Relaxed surfaces of AsDy15O24 (R3)

Miller indices refer to the conventional cell with roughly a = 14.9 Å, c = 9.1 Å. A slab's termination, or an adsorbate's site, needn't be the most stable one. Unless it was free, the lattice is the bulk crystal's, which may come from another functional.

A (40-41) slab (4 As, 60 Dy and 96 O atoms), relaxed in r2SCAN with the first 73 atoms held:
160
Lattice="14.9409 0 0 7.4705 13.0408 0 0 0 26.6868" pbc="T T F"
O 4.003 2.274 11.011
O 7.238 8.918 11.013
O 20.469 11.554 10.97
O 13.241 5.694 11.119
O 7.176 2.21 11.171
O 11.48 8.742 11.205
O 9.537 11.626 11.175
O 12.926 12.123 11.206
O 14.816 8.408 11.296
Dy 3.518 0.116 11.565
Dy 2.072 3.424 11.568
Dy 7.234 6.703 11.621
Dy 9.367 9.5 11.571
Dy 16.751 9.454 11.611
Dy 13.333 9.92 11.635
As 14.941 0.153 11.737
Dy 7.47 0.009 11.804
Dy 11.22 6.522 11.782
Dy 18.662 6.522 11.781
Dy 5.56 3.524 11.989
Dy 13.105 3.56 11.955
Dy 15.186 6.397 12.019
Dy 20.27 9.64 11.972
Dy 18.945 12.835 11.956
Dy 9.127 3.088 12.051
O 13.446 1.227 12.193
O 9.502 0.875 12.28
O 1.428 1.265 12.303
O 11.001 4.325 12.278
O 9.202 7.324 12.452
O 15.274 10.919 12.487
O 15.172 4.118 12.607
O 18.311 10.771 12.609
O 3.607 4.516 12.822
O 5.508 7.456 12.829
O 7.538 4.739 12.911
O 17.01 7.605 12.877
O 12.954 9.78 13.822
O 9.403 9.891 13.792
O 11.226 12.903 13.776
O 5.529 2.844 14.023
O 7.238 0.207 14.066
O 11.473 6.604 14.063
O 9.537 2.915 14.227
O 14.646 6.54 14.224
O 5.771 10.025 14.172
O 11.48 0.031 14.258
O 12.926 3.412 14.259
O 7.345 12.739 14.349
Dy 9.367 0.789 14.624
Dy 10.989 4.446 14.618
Dy 9.543 7.754 14.621
Dy 1.81 0.743 14.664
Dy 13.333 1.21 14.687
Dy 14.704 11.033 14.674
As 7.47 4.483 14.79
Dy 11.192 10.852 14.834
Dy 18.69 10.852 14.834
Dy 14.94 4.339 14.857
Dy 5.329 0.93 15.025
Dy 4.004 4.124 15.009
Dy 5.635 7.89 15.008
Dy 13.031 7.854 15.042
Dy 16.597 7.418 15.104
Dy 7.716 10.727 15.071
O 5.975 5.557 15.246
O 16.973 5.205 15.332
O 18.471 8.655 15.331
O 8.899 5.595 15.355
O 15.274 2.208 15.54
O 16.672 11.654 15.505
O 3.37 2.061 15.661
O 7.701 8.448 15.66
O 9.417 1.117 7.747
O 13.068 1.092 7.835
O 11.278 4.285 7.793
O 14.805 4.452 7.996
O 7.463 4.166 8.092
O 16.667 7.4 8.052
As 15.268 8.573 8.106
O 18.812 10.85 8.132
O 3.927 4.468 8.229
O 5.48 7.74 8.212
O 5.741 1.417 8.281
O 7.238 10.876 8.321
Dy 11.229 2.176 8.522
Dy 16.772 5.158 8.564
Dy 5.87 5.553 8.595
O 13.903 7.517 8.598
Dy 18.479 8.786 8.557
Dy 17.067 12.201 8.606
Dy 14.612 2.355 8.674
Dy 9.435 5.053 8.678
Dy 3.857 2.293 8.821
Dy 7.38 8.751 8.839
Dy 7.744 2.083 8.864
Dy 12.95 5.301 8.88
Dy 20.468 12.161 8.86
Dy 13.082 12.339 9.029
O 3.416 0.038 9.121
Dy 11.615 8.595 9.054
Dy 9.083 11.769 9.108
O 9.577 9.53 9.153
O 12.94 10.218 9.176
O 16.345 9.686 9.264
O 1.753 2.979 9.401
O 11.016 6.497 9.501
O 7.857 6.604 9.459
O 15.188 12.771 9.59
O 11.071 0.174 9.78
O 9.561 3.25 9.834
O 13 3.173 9.788
O 15.068 0.405 9.908
O 16.886 5.568 10.704
O 18.718 8.543 10.698
O 5.502 5.44 10.754
O 11.05 8.844 15.88
O 15.014 8.993 15.917
O 12.966 11.811 15.864
O 9.543 11.936 15.921
O 12.909 1.106 16.824
O 9.446 1.182 16.817
O 11.192 4.205 16.818
O 13.018 7.195 17.045
O 14.729 4.63 17.065
O 19.008 10.915 17.065
O 5.736 1.349 17.188
O 7.158 10.779 17.248
O 7.325 4.015 17.323
O 4.079 4.359 17.331
O 17.09 7.179 17.317
O 5.429 7.83 17.345
Dy 18.415 8.841 17.534
Dy 16.839 5.036 17.558
Dy 5.957 5.583 17.56
Dy 3.654 2.059 17.817
Dy 14.729 2.308 17.824
Dy 7.639 8.643 17.829
As 14.938 8.9 17.816
Dy 17.032 12.116 17.751
Dy 9.294 5.074 17.894
Dy 7.829 1.974 17.995
Dy 12.7 5.214 17.98
Dy 11.465 8.463 18.014
Dy 13.141 12.216 18.004
Dy 20.556 12.346 17.969
Dy 11.222 2.141 18.12
O 13.439 9.915 18.121
O 16.373 9.947 18.093
Dy 9.157 11.819 18.079
O 1.811 3.002 18.424
O 7.725 6.567 18.411
O 9.549 9.634 18.413
O 11.073 12.94 18.438
O 15.048 0.204 18.549
O 10.925 6.467 18.617
O 15.107 12.86 18.592
O 13.007 3.2 18.845
O 11.221 0.04 18.85
O 9.435 3.156 18.921

A (0001) slab (4 As, 60 Dy and 96 O atoms), relaxed in r2SCAN with the first 74 atoms held:
160
Lattice="14.9409 0 0 7.4705 12.9392 0 0 0 26.7262" pbc="T T F"
O 18.471 6.204 10.928
O 11.078 6.78 10.928
O 15.274 12.895 10.928
O 10.84 0.022 11.107
O 2.069 3.54 11.107
O 9.502 9.377 11.107
O 9.202 3.047 11.232
O 5.508 3.447 11.232
O 7.701 6.446 11.232
Dy 7.234 2.057 11.543
Dy 9.543 5.236 11.543
Dy 5.635 5.646 11.543
Dy 13.031 5.666 11.588
Dy 18.459 8.452 11.588
As 14.941 8.626 11.61
Dy 13.333 11.76 11.588
Dy 3.721 2.148 11.767
Dy 11.22 2.149 11.767
Dy 7.47 8.642 11.767
Dy 15.186 2.331 11.964
Dy 16.597 5.58 12.02
Dy 11.475 8.715 12.02
Dy 9.367 11.561 11.964
Dy 16.751 11.584 12.02
Dy 20.27 11.986 11.964
O 1.932 0.847 12.329
O 13.241 1.25 12.329
O 7.238 10.842 12.329
O 5.483 0.839 12.444
O 11.473 4.329 12.444
O 5.455 7.771 12.444
O 14.646 4.46 12.558
O 18.697 10.454 12.558
O 11.48 10.965 12.558
O 12.999 7.361 12.903
O 17.008 7.577 12.903
O 14.816 10.941 12.903
O 7.538 2.625 13.823
O 5.975 5.099 13.823
O 8.899 5.215 13.823
O 11.001 1.891 14.004
O 3.607 2.467 14.004
O 7.803 8.582 14.004
O 16.973 5.064 14.184
O 10.84 8.648 14.184
O 17.01 12.167 14.184
O 15.172 2.133 14.309
O 9.202 11.673 14.309
O 20.449 12.073 14.309
Dy 2.072 0.923 14.62
Dy 13.105 1.333 14.62
Dy 7.234 10.683 14.62
Dy 5.56 1.353 14.665
Dy 10.989 4.139 14.665
As 7.47 4.313 14.686
Dy 5.862 7.447 14.665
Dy 14.94 4.329 14.844
Dy 11.22 10.775 14.844
Dy 18.662 10.774 14.844
Dy 16.837 7.248 15.04
Dy 12.8 7.673 15.04
Dy 15.186 10.957 15.04
Dy 9.127 1.267 15.097
Dy 4.004 4.402 15.097
Dy 9.28 7.271 15.097
O 14.708 6.529 15.405
O 16.873 9.473 15.405
O 13.241 9.876 15.405
O 4.003 0.016 15.521
O 12.926 3.458 15.521
O 5.483 9.465 15.521
O 7.176 0.146 15.635
O 11.226 6.141 15.635
O 4.01 6.652 15.635
O 13.47 0.803 7.931
O 1.431 0.873 7.931
O 15.178 4.345 7.915
O 11.115 10.561 7.915
O 18.53 10.972 7.915
O 7.511 11.264 7.931
O 16.662 7.413 8.118
O 13.03 7.742 8.118
O 15.131 10.723 8.118
O 9.46 0.824 8.201
O 3.454 4.335 8.201
O 9.497 7.78 8.201
Dy 13.424 3.09 8.531
Dy 14.726 6.384 8.51
Dy 16.99 9.561 8.51
Dy 13.107 9.933 8.51
Dy 20.494 10.081 8.531
Dy 10.905 12.708 8.531
As 0 0 8.715
Dy 18.552 6.418 8.774
Dy 11.223 6.603 8.774
Dy 15.048 12.857 8.774
Dy 11.459 0.06 8.86
Dy 1.793 2.985 8.86
Dy 9.159 9.893 8.86
Dy 9.374 2.856 9.014
Dy 5.257 3.393 9.014
Dy 7.78 6.69 9.014
O 7.176 2.224 9.176
O 9.427 5.103 9.176
O 5.808 5.613 9.176
O 12.896 5.167 9.358
O 18.959 8.585 9.358
O 12.967 12.127 9.358
O 3.816 1.813 9.466
O 11.463 2.398 9.466
O 7.133 8.728 9.466
O 14.791 2.454 9.873
O 20.361 11.583 9.873
O 9.67 11.842 9.873
O 15.011 6.937 10.735
O 13.443 9.41 10.735
O 16.368 9.531 10.735
O 5.547 3.053 15.985
O 9.523 3.277 15.985
O 7.341 6.609 15.985
O 12.724 1.055 16.708
O 2.022 1.392 16.708
O 7.665 10.492 16.708
O 15.245 4.222 17.099
O 10.975 10.565 17.099
O 18.603 11.092 17.099
O 9.453 0.72 17.248
O 3.368 4.393 17.248
O 9.591 7.826 17.248
O 16.624 7.315 17.469
O 12.964 7.824 17.469
O 15.235 10.74 17.469
Dy 14.626 6.266 17.609
Dy 17.142 9.534 17.609
Dy 13.054 10.079 17.609
Dy 7.358 0.112 17.831
Dy 13.229 3.005 17.755
Dy 11.165 6.316 17.831
Dy 3.888 6.511 17.831
Dy 20.665 9.954 17.755
Dy 10.929 12.919 17.755
As 0 0 17.874
Dy 11.511 0.187 18.07
Dy 1.877 2.877 18.07
Dy 9.37 3 18.124
Dy 5.384 3.325 18.124
Dy 7.658 6.614 18.124
Dy 9.023 9.875 18.07
O 12.897 5.13 18.367
O 18.991 8.604 18.367
O 12.935 12.144 18.367
O 7.298 2.22 18.473
O 9.37 5.21 18.473
O 5.744 5.509 18.473
O 14.881 1.665 18.663
O 20.999 12.055 18.663
O 8.943 12.158 18.663
O 3.796 1.976 18.754
O 11.332 2.3 18.754
O 7.283 8.664 18.754

A (11-20) slab (2 As, 30 Dy and 48 O atoms), relaxed in r2SCAN with the first 32 atoms held:
80
Lattice="9.1584 0 0 3.1008 8.6937 0 0 0 29.0806" pbc="T T F"
Dy 3.056 2.172 11.714
O 8.116 4.474 11.721
Dy 9.185 6.519 11.686
Dy 0.167 0.205 11.969
O 5.337 2.077 11.968
O 5.568 8.649 11.974
Dy 9.359 3.399 13.294
O 5.551 5.268 13.42
O 8.179 7.597 13.448
Dy 6.309 0.821 13.525
O 8.346 1.491 13.493
O 10.228 5.579 13.473
Dy 3.246 5.133 13.6
O 2.398 3.003 13.736
Dy 5.991 7.468 13.827
O 3.497 7.465 13.94
O 5.498 2.141 15.14
O 8.404 4.127 15.203
Dy 9.024 6.339 15.199
O 2.56 0.288 15.31
Dy 6.143 4.337 15.435
As 3.046 8.541 15.435
O 10.325 8.296 15.502
Dy 3.294 2.296 15.681
O 3.895 4.571 15.666
O 6.838 6.465 15.768
O 3.606 7.426 16.864
Dy 6.373 1.258 17.092
O 9.852 5.713 17.167
Dy 5.97 7.935 17.245
Dy 8.959 3.542 17.332
O 2.019 3.138 17.368
O 11.498 6.567 7.719
O 5.314 8.438 7.814
Dy 2.702 1.917 7.895
Dy 3.078 8.576 8.1
O 7.969 4.96 8.177
O 6.911 0.136 8.291
O 9.798 2.095 8.323
O 3.611 3.749 8.295
As 6.301 4.366 8.287
Dy 9.433 6.696 8.26
Dy 3.221 5.45 9.425
O 6.711 3.077 9.544
O 5.655 5.502 9.589
O 3.653 1.248 9.728
Dy 9 3.54 9.755
Dy 5.922 7.839 9.809
O 10.186 5.429 9.936
Dy 5.871 0.89 10.009
O 8.129 7.475 9.963
O 3.635 7.744 10.036
O 0.831 2.28 11.343
Dy 5.888 4.177 11.504
O 3.614 4.404 11.498
O 10.24 8.52 11.573
O 4.133 1.09 17.509
O 8.55 1.429 17.547
O 6.593 3.483 17.478
Dy 2.84 5.247 17.483
O 6.955 6.611 18.862
O 9.701 8.66 18.906
Dy 12.05 8.551 18.961
O 4.062 4.179 19.111
O 1.98 0.075 19.18
Dy 9.184 6.485 19.227
Dy 2.999 2.109 19.265
O 8.616 4.277 19.424
Dy 6.281 4.467 19.52
O 2.315 6.399 19.476
Dy 6.422 7.683 20.697
O 4.133 1.079 20.772
Dy 6.243 0.736 20.912
O 8.592 0.871 20.867
O 1.922 3.358 20.901
Dy 3.258 5.101 20.862
O 6.716 2.95 21.021
Dy 8.91 2.935 21.085
O 5.255 5.854 21.107
O 8.57 7.325 21.169

A (10-11) slab (2 As, 30 Dy and 48 O atoms), relaxed in r2SCAN with the first 33 atoms held:
80
Lattice="9.1584 0 0 -3.0288 8.6431 0 0 0 29.18" pbc="T T F"
O -1.01 8.551 11.732
Dy 6.143 2.182 11.796
Dy 0.027 6.519 11.797
O 1.07 4.502 11.883
Dy 8.959 0.142 12.063
O 3.895 2.1 12.115
O 3.585 8.632 12.068
Dy -0.134 3.392 13.407
O 1.079 7.624 13.468
Dy 2.86 0.86 13.645
O -0.979 5.538 13.614
O 3.497 5.047 13.748
Dy 5.991 5.146 13.694
O 6.838 2.964 13.803
O 5.568 7.341 13.783
O 0.693 1.377 13.857
Dy 3.268 7.471 13.996
O 3.606 2.5 15.184
O 1.167 4.114 15.252
Dy 0.251 6.436 15.311
As 3.046 4.296 15.43
O 6.96 0.413 15.457
Dy 0.027 0.038 15.568
O -0.72 8.414 15.613
O 5.661 4.625 15.748
Dy 5.97 2.426 15.816
O 2.289 6.801 15.874
Dy 2.875 1.274 17.233
O -0.559 5.704 17.264
O 5.499 7.352 17.303
O 0.536 1.331 17.354
Dy 3.301 7.933 17.423
Dy 0.315 3.573 17.482
O 4.919 3.771 7.807
O 6.614 6.86 7.916
Dy 6.039 1.957 7.994
O 0.835 4.904 8.01
O 3.146 0.234 8.063
O 4.229 8.524 8.067
Dy 2.872 4.264 8.224
Dy -0.219 6.773 8.337
As 5.966 8.379 8.533
O 7.264 3.233 9.041
Dy 5.988 5.114 9.432
O 5.404 1.239 9.849
O 2.278 2.962 9.786
O 3.628 5.523 9.783
Dy 0.048 3.679 9.907
Dy 3.233 7.768 10.034
Dy 3.228 0.922 10.088
O -1.073 5.618 10.081
O 1.11 7.352 10.095
O 5.577 7.643 10.145
O -0.713 2.243 11.503
O 5.541 4.386 11.533
Dy 3.254 4.139 11.613
O 5.098 1.192 17.531
O 7.251 3.14 17.52
Dy 6.403 5.306 17.656
O 2.509 3.313 17.871
O 2.522 0.071 19.031
O 2.278 6.644 19.03
Dy -2.848 8.562 19.082
O 5.144 4.268 19.266
O 7.166 0.191 19.392
Dy 6.187 2.205 19.417
Dy 0.05 6.537 19.363
O 0.531 4.318 19.584
Dy 2.916 4.493 19.713
O -2.202 6.465 19.676
O 4.973 1.191 20.859
Dy 2.79 7.742 20.862
Dy 2.878 0.851 21.049
O 0.548 1.023 20.957
Dy 5.944 5.185 21.031
O 7.222 3.413 21.09
Dy 0.241 3.055 21.299
O 2.431 3.064 21.288
O 3.958 5.932 21.302
O 0.632 7.391 21.306
